Relaxed structures: P-3m1 ZrTe2(0001) on P6222 TaGe2(10-10)

10 cells of ZrTe2(0001) on 4 of TaGe2(10-10), with [1-100] along [0001]; the film is strained by −0.8% and −2.6% in the plane and +1.4% along its normal. The learned potential PET-MAD placed the film on the substrate, for up to three pairs of terminations. DFT then relaxed up to 6 Å on each side of the interface, with the rest of the substrate held and the rest of the film rigid, and the same atoms of each slab alone.

The interface (72 Ge, 36 Ta, 40 Te and 20 Zr atoms), relaxed in r2SCAN+rVV10:
168
Lattice="0 6.7315 0 -19.7923 0 0 0 0 38.4" pbc="T T F"
Ge -18.798 0.06 6.899
Ge -13.85 0.06 6.899
Ge -8.902 0.06 6.899
Ge -3.954 0.06 6.899
Ge -15.828 4.441 6.888
Ge -10.88 4.441 6.888
Ge -5.932 4.441 6.888
Ge -0.984 4.441 6.888
Ge -17.308 2.247 7.541
Ge -12.36 2.247 7.541
Ge -7.412 2.247 7.541
Ge -2.463 2.247 7.541
Ta -16.153 0.02 8.357
Ta -11.204 0.02 8.357
Ta -6.256 0.02 8.357
Ta -1.308 0.02 8.357
Ta -18.482 4.469 8.355
Ta -13.534 4.469 8.355
Ta -8.586 4.469 8.355
Ta -3.638 4.469 8.355
Ge -19.784 2.243 8.803
Ge -14.836 2.243 8.803
Ge -9.888 2.243 8.803
Ge -4.94 2.243 8.803
Ge -18.593 0.03 9.708
Ge -13.645 0.03 9.708
Ge -8.696 0.03 9.708
Ge -3.748 0.03 9.708
Ge -16.044 4.451 9.702
Ge -11.096 4.451 9.702
Ge -6.148 4.451 9.702
Ge -1.2 4.451 9.702
Ta -17.319 2.242 10.484
Ta -12.371 2.242 10.484
Ta -7.423 2.242 10.484
Ta -2.475 2.242 10.484
Ge -18.576 4.497 11.122
Ge -13.628 4.497 11.122
Ge -8.68 4.497 11.122
Ge -3.732 4.497 11.122
Ge -16.056 6.718 11.123
Ge -11.108 6.718 11.123
Ge -6.16 6.718 11.123
Ge -1.212 6.718 11.123
Ge -14.845 2.243 11.787
Ge -9.898 2.243 11.787
Ge -4.949 2.243 11.787
Ge -0.001 2.243 11.787
Ta -18.555 0 12.578
Ta -13.607 0 12.578
Ta -8.659 0 12.578
Ta -3.711 0 12.578
Ta -16.081 4.488 12.578
Ta -11.133 4.488 12.578
Ta -6.185 4.488 12.578
Ta -1.237 4.488 12.578
Ge -17.318 2.244 13.318
Ge -12.37 2.244 13.318
Ge -7.422 2.244 13.318
Ge -2.474 2.244 13.318
Ge -18.529 4.497 14.029
Ge -13.577 4.5 14.024
Ge -8.637 4.499 14.028
Ge -3.691 4.502 14.043
Ge -16.1 6.717 14.023
Ge -11.157 6.708 14.036
Ge -6.208 6.711 14.034
Ge -1.263 6.723 14.029
Ta -14.851 2.243 14.703
Ta -9.896 2.236 14.705
Ta -4.939 2.229 14.729
Ta 0.001 2.239 14.729
Ge -18.504 0.025 15.442
Ge -13.577 0.023 15.45
Ge -16.122 4.454 15.44
Ge -1.284 4.458 15.427
Ge -3.68 0.012 15.494
Ge -11.166 4.452 15.469
Ge -6.219 4.459 15.464
Ge -8.643 6.731 15.483
Ge -12.375 2.239 16.049
Ge -7.417 2.217 16.008
Ge -17.306 2.234 16.108
Ge -2.476 2.223 16.114
Ta -6.172 0.004 16.846
Ta -1.147 0.007 16.808
Ta -8.685 4.415 16.82
Ta -18.59 4.478 16.798
Ta -13.641 4.465 16.78
Ta -16.02 6.715 16.811
Ta -11.157 6.721 16.837
Ta -3.74 4.459 16.855
Ge -19.76 2.232 17.703
Ge -14.882 2.236 17.71
Ge -9.95 2.218 17.733
Ge -4.908 2.223 17.823
Ge -1.354 4.499 18.236
Ge -16.19 4.521 18.308
Ge -18.28 6.648 18.341
Ge -6.383 4.503 18.368
Ge -11.332 4.571 18.414
Ge -8.492 6.527 18.385
Ge -13.455 6.648 18.391
Ge -3.395 6.577 18.389
Ta -7.471 2.118 18.68
Ta -12.437 2.258 18.753
Ta -2.421 2.19 18.916
Ta -17.387 2.304 18.902
Te -0.036 1.327 20.852
Te -17.788 4.713 20.918
Te -15.718 1.317 20.966
Te -13.678 4.727 20.999
Te -2.003 4.751 21.049
Te -11.615 1.374 21.22
Te -3.958 1.41 21.222
Te -9.721 4.783 21.261
Te -5.855 4.805 21.31
Te -7.767 1.46 21.356
Zr -17.805 2.441 22.728
Zr -19.766 5.817 22.832
Zr -15.801 5.755 22.802
Zr -13.803 2.494 22.853
Zr -1.847 2.517 22.897
Zr -11.792 5.798 22.994
Zr -9.759 2.599 23.142
Zr -7.779 5.874 23.14
Zr -3.821 5.88 23.064
Zr -5.746 2.637 23.166
Te -17.737 0.209 24.553
Te -13.87 0.222 24.615
Te -15.837 3.54 24.59
Te -19.644 3.582 24.637
Te -1.78 0.261 24.721
Te -9.861 0.267 24.808
Te -5.773 0.299 24.848
Te -11.903 3.584 24.773
Te -3.712 3.637 24.844
Te -7.798 3.651 24.928
Te -19.686 1.366 27.945
Te -15.728 1.366 27.945
Te -11.77 1.366 27.945
Te -7.811 1.366 27.945
Te -3.853 1.366 27.945
Te -17.707 4.731 27.945
Te -13.749 4.731 27.945
Te -9.79 4.731 27.945
Te -5.832 4.731 27.945
Te -1.873 4.731 27.945
Zr -17.709 2.466 29.74
Zr -13.751 2.466 29.74
Zr -9.793 2.466 29.74
Zr -5.834 2.466 29.74
Zr -1.876 2.466 29.74
Zr -19.689 5.832 29.74
Zr -15.73 5.832 29.74
Zr -11.772 5.832 29.74
Zr -7.813 5.832 29.74
Zr -3.855 5.832 29.74
Te -17.703 0.221 31.541
Te -13.745 0.221 31.541
Te -9.786 0.221 31.541
Te -5.828 0.221 31.541
Te -1.869 0.221 31.541
Te -19.683 3.587 31.541
Te -15.724 3.587 31.541
Te -11.766 3.587 31.541
Te -7.807 3.587 31.541
Te -3.849 3.587 31.541

The strained slab of P-3m1 ZrTe2(0001) alone (40 Te and 20 Zr atoms), relaxed in r2SCAN+rVV10:
60
Lattice="0 6.7315 0 -19.7923 0 0 0 0 24" pbc="T T F"
Te -19.693 1.308 6.773
Te -15.735 1.309 6.772
Te -11.776 1.308 6.771
Te -7.818 1.309 6.771
Te -3.859 1.308 6.772
Te -17.715 4.674 6.771
Te -13.756 4.675 6.771
Te -9.796 4.674 6.772
Te -5.838 4.674 6.771
Te -1.88 4.674 6.771
Zr -17.713 2.415 8.573
Zr -13.754 2.416 8.574
Zr -9.796 2.415 8.573
Zr -5.838 2.414 8.572
Zr -1.88 2.414 8.573
Zr -19.694 5.78 8.573
Zr -15.735 5.781 8.572
Zr -11.777 5.781 8.572
Zr -7.818 5.78 8.573
Zr -3.86 5.78 8.573
Te -17.712 0.167 10.37
Te -13.752 0.166 10.369
Te -9.795 0.165 10.368
Te -5.836 0.167 10.37
Te -1.879 0.167 10.369
Te -19.691 3.532 10.37
Te -15.733 3.532 10.37
Te -11.774 3.531 10.369
Te -7.816 3.532 10.369
Te -3.858 3.532 10.369
Te -19.683 1.274 13.633
Te -15.724 1.274 13.633
Te -11.766 1.274 13.633
Te -7.807 1.274 13.633
Te -3.849 1.274 13.633
Te -17.703 4.64 13.633
Te -13.745 4.64 13.633
Te -9.787 4.64 13.633
Te -5.828 4.64 13.633
Te -1.87 4.64 13.633
Zr -17.706 2.375 15.428
Zr -13.747 2.375 15.428
Zr -9.789 2.375 15.428
Zr -5.83 2.375 15.428
Zr -1.872 2.375 15.428
Zr -19.685 5.74 15.428
Zr -15.726 5.74 15.428
Zr -11.768 5.74 15.428
Zr -7.809 5.74 15.428
Zr -3.851 5.74 15.428
Te -17.7 0.129 17.229
Te -13.741 0.129 17.229
Te -9.783 0.129 17.229
Te -5.824 0.129 17.229
Te -1.866 0.129 17.229
Te -19.679 3.495 17.229
Te -15.72 3.495 17.229
Te -11.762 3.495 17.229
Te -7.803 3.495 17.229
Te -3.845 3.495 17.229

The interface (72 Ge, 36 Ta, 40 Te and 20 Zr atoms), relaxed in r2SCAN+rVV10:
168
Lattice="0 6.7315 0 -19.7923 0 0 0 0 38.4" pbc="T T F"
Ta -19.788 2.245 6.794
Ta -14.84 2.245 6.794
Ta -9.892 2.245 6.794
Ta -4.944 2.245 6.794
Ge -15.875 4.648 6.914
Ge -10.927 4.648 6.914
Ge -5.979 4.648 6.914
Ge -1.031 4.648 6.914
Ge -18.735 6.578 6.922
Ge -13.787 6.578 6.922
Ge -8.839 6.578 6.922
Ge -3.891 6.578 6.922
Ge -17.312 2.251 7.658
Ge -12.364 2.251 7.658
Ge -7.416 2.251 7.658
Ge -2.468 2.251 7.658
Ta -16.063 0.016 8.557
Ta -11.115 0.016 8.557
Ta -6.167 0.016 8.557
Ta -1.218 0.016 8.557
Ta -18.571 4.473 8.562
Ta -13.623 4.473 8.562
Ta -8.675 4.473 8.562
Ta -3.727 4.473 8.562
Ge -19.788 2.243 9.405
Ge -14.84 2.243 9.405
Ge -9.892 2.243 9.405
Ge -4.943 2.243 9.405
Ge -18.551 0.014 9.906
Ge -13.603 0.014 9.906
Ge -8.655 0.014 9.906
Ge -3.707 0.014 9.906
Ge -16.084 4.473 9.903
Ge -11.136 4.473 9.903
Ge -6.187 4.473 9.903
Ge -1.239 4.473 9.903
Ta -17.32 2.244 10.683
Ta -12.372 2.244 10.683
Ta -7.424 2.244 10.683
Ta -2.476 2.244 10.683
Ge -18.577 4.511 11.367
Ge -13.629 4.511 11.367
Ge -8.681 4.511 11.367
Ge -3.733 4.511 11.367
Ge -16.055 6.708 11.368
Ge -11.107 6.708 11.368
Ge -6.159 6.708 11.368
Ge -1.21 6.708 11.368
Ge -14.844 2.244 12.077
Ge -9.896 2.244 12.077
Ge -4.948 2.244 12.077
Ge 0 2.244 12.077
Ta -18.555 0 12.817
Ta -13.607 0 12.817
Ta -8.659 0 12.817
Ta -3.711 0 12.817
Ta -16.081 4.488 12.817
Ta -11.133 4.488 12.817
Ta -6.185 4.488 12.817
Ta -1.237 4.488 12.817
Ge -17.32 2.244 13.589
Ge -12.37 2.242 13.594
Ge -7.418 2.243 13.593
Ge -2.475 2.244 13.59
Ge -18.538 4.497 14.279
Ge -13.582 4.496 14.281
Ge -8.635 4.495 14.277
Ge -3.694 4.495 14.282
Ge -16.1 6.726 14.277
Ge -11.156 6.721 14.279
Ge -6.204 6.718 14.279
Ge -1.256 6.724 14.279
Ta -19.79 2.249 14.921
Ta -14.844 2.244 14.92
Ta -9.896 2.241 14.91
Ta -4.95 2.242 14.912
Ge -18.51 0.041 15.705
Ge -13.562 0.042 15.722
Ge -8.604 0.042 15.691
Ge -3.664 0.04 15.692
Ge -11.172 4.445 15.712
Ge -6.229 4.441 15.737
Ge -1.294 4.449 15.687
Ge -16.127 4.456 15.676
Ge -17.326 2.245 16.457
Ge -12.37 2.242 16.477
Ge -7.425 2.248 16.47
Ge -2.49 2.236 16.475
Ta -15.987 0.002 17.049
Ta -11.003 0.019 17.041
Ta -6.083 0.007 17.041
Ta -18.652 4.498 17.046
Ta -13.725 4.47 17.038
Ta -8.754 4.486 17.031
Ta -3.771 4.501 17.05
Ta -1.159 6.713 17.051
Ge -0.011 2.249 17.883
Ge -4.957 2.271 17.891
Ge -14.857 2.237 17.953
Ge -9.884 2.256 17.954
Ge -8.384 0.044 18.518
Ge -18.314 0.075 18.49
Ge -3.521 0.085 18.524
Ge -16.334 4.443 18.497
Ge -1.434 4.435 18.53
Ge -11.416 4.49 18.517
Ge -13.299 6.73 18.532
Ge -6.433 4.497 18.577
Te -18.28 2.008 21.2
Te -14.293 2.02 21.249
Te -2.464 2.023 21.2
Te -10.37 2.079 21.234
Te -6.41 2.107 21.178
Te -16.261 5.328 21.222
Te -0.552 5.324 21.185
Te -8.4 5.503 21.203
Te -4.439 5.452 21.168
Te -12.307 5.401 21.255
Zr -0.494 3.089 23.032
Zr -8.367 3.201 23.011
Zr -4.42 3.175 23
Zr -18.314 6.463 22.963
Zr -2.461 6.529 23.037
Zr -6.387 6.593 23.008
Zr -16.316 3.077 23.052
Zr -12.337 3.144 23.075
Zr -14.315 6.505 23.056
Zr -10.354 6.572 23.063
Te -16.35 0.822 24.802
Te -0.454 0.846 24.809
Te -4.425 0.929 24.816
Te -8.362 0.954 24.815
Te -18.295 4.232 24.789
Te -14.344 4.242 24.829
Te -10.347 4.288 24.821
Te -6.393 4.314 24.784
Te -2.448 4.255 24.808
Te -12.359 0.888 24.854
Te -18.294 2.006 27.995
Te -14.336 2.006 27.995
Te -10.377 2.006 27.995
Te -6.419 2.006 27.995
Te -2.461 2.006 27.995
Te -16.315 5.372 27.995
Te -12.357 5.372 27.995
Te -8.398 5.372 27.995
Te -4.44 5.372 27.995
Te -0.481 5.372 27.995
Zr -16.317 3.107 29.79
Zr -12.359 3.107 29.79
Zr -8.4 3.107 29.79
Zr -4.442 3.107 29.79
Zr -0.483 3.107 29.79
Zr -18.297 6.473 29.79
Zr -14.338 6.473 29.79
Zr -10.38 6.473 29.79
Zr -6.421 6.473 29.79
Zr -2.463 6.473 29.79
Te -16.311 0.862 31.591
Te -12.353 0.862 31.591
Te -8.394 0.862 31.591
Te -4.436 0.862 31.591
Te -0.477 0.862 31.591
Te -18.29 4.228 31.591
Te -14.332 4.228 31.591
Te -10.373 4.228 31.591
Te -6.415 4.228 31.591
Te -2.457 4.228 31.591
